Relaxed surfaces of PbSn7Te8 (Fm-3m)

Miller indices refer to the conventional cell with roughly a = 12.7 Å. A slab's termination, or an adsorbate's site, needn't be the most stable one. Unless it was free, the lattice is the bulk crystal's, which may come from another functional.

A (100) slab (2 Pb, 14 Sn and 16 Te atoms), relaxed in r2SCAN+rVV10:
32
Lattice="8.9835 0 0 0 8.9835 0 0 0 27.1246" pbc="T T F"
Te 0 8.689 7.368
Te 4.492 8.674 7.411
Sn 2.233 6.76 7.666
Sn 6.75 6.76 7.666
Te 2.243 2.198 10.165
Te 6.74 2.198 10.165
Sn 0 0.17 10.287
Sn 4.492 0.187 10.314
Pb 4.492 4.642 10.368
Sn 0 4.707 10.396
Te 2.212 6.774 10.626
Te 6.771 6.774 10.626
Sn 2.242 2.306 13.196
Sn 6.742 2.306 13.196
Te 0 4.362 13.311
Te 4.492 4.361 13.378
Te 0 8.852 13.747
Te 4.492 8.854 13.813
Sn 2.25 6.798 13.928
Sn 6.734 6.798 13.928
Te 2.28 2.282 16.499
Te 6.704 2.282 16.499
Sn 4.492 0.215 16.729
Pb 0 0.151 16.757
Sn 0 4.679 16.81
Sn 4.492 4.662 16.838
Te 2.249 6.69 16.959
Te 6.735 6.69 16.959
Sn 2.259 2.268 19.458
Sn 6.725 2.268 19.458
Te 0 4.182 19.714
Te 4.492 4.197 19.757

A (311) slab (3 Pb, 21 Sn and 24 Te atoms), relaxed in r2SCAN+rVV10 with the first 20 atoms held:
48
Lattice="8.9835 0 0 -4.4918 14.8975 0 0 0 25.9117" pbc="T T F"
Sn 2.246 4.74 11.041
Sn 6.738 4.74 11.041
Sn 0 12.189 11.041
Sn 4.492 12.189 11.041
Te 0 6.757 12.029
Te 4.492 6.772 11.998
Te -2.27 14.199 11.988
Te 2.27 14.199 11.988
Sn 0 1.354 12.956
Pb 4.492 1.354 12.956
Sn -2.246 8.803 12.956
Sn 2.246 8.803 12.956
Te 2.222 3.407 13.924
Te 6.761 3.407 13.924
Te 0 10.835 13.914
Te 4.492 10.849 13.883
Sn 0 5.417 14.871
Sn 4.492 5.417 14.871
Sn -2.246 12.866 14.871
Sn 2.246 12.866 14.871
Sn 2.278 11.727 7.546
Sn 0.021 4.257 7.557
Te 6.706 5.966 8.233
Te 2.265 5.973 8.263
Te 0.018 13.476 8.265
Te 4.462 13.492 8.272
Sn 6.722 0.425 9.2
Pb -0.02 7.901 9.167
Sn 2.355 0.707 9.386
Sn 4.594 8.107 9.373
Te 0.018 2.742 10.096
Te 4.464 2.736 10.136
Te 2.268 10.196 10.077
Te -2.272 10.155 10.207
Te 0.02 0.001 15.705
Te 2.247 7.43 15.693
Te 6.736 7.402 15.831
Te -0.025 14.845 15.859
Sn 2.125 2.026 16.53
Pb 4.416 9.48 16.59
Sn 6.765 2.293 16.711
Sn 0.023 9.742 16.71
Te 4.522 4.128 17.626
Te -2.206 11.596 17.648
Te -0.013 4.116 17.676
Te 2.195 11.621 17.684
Sn 6.724 5.881 18.363
Sn -0.033 13.371 18.408
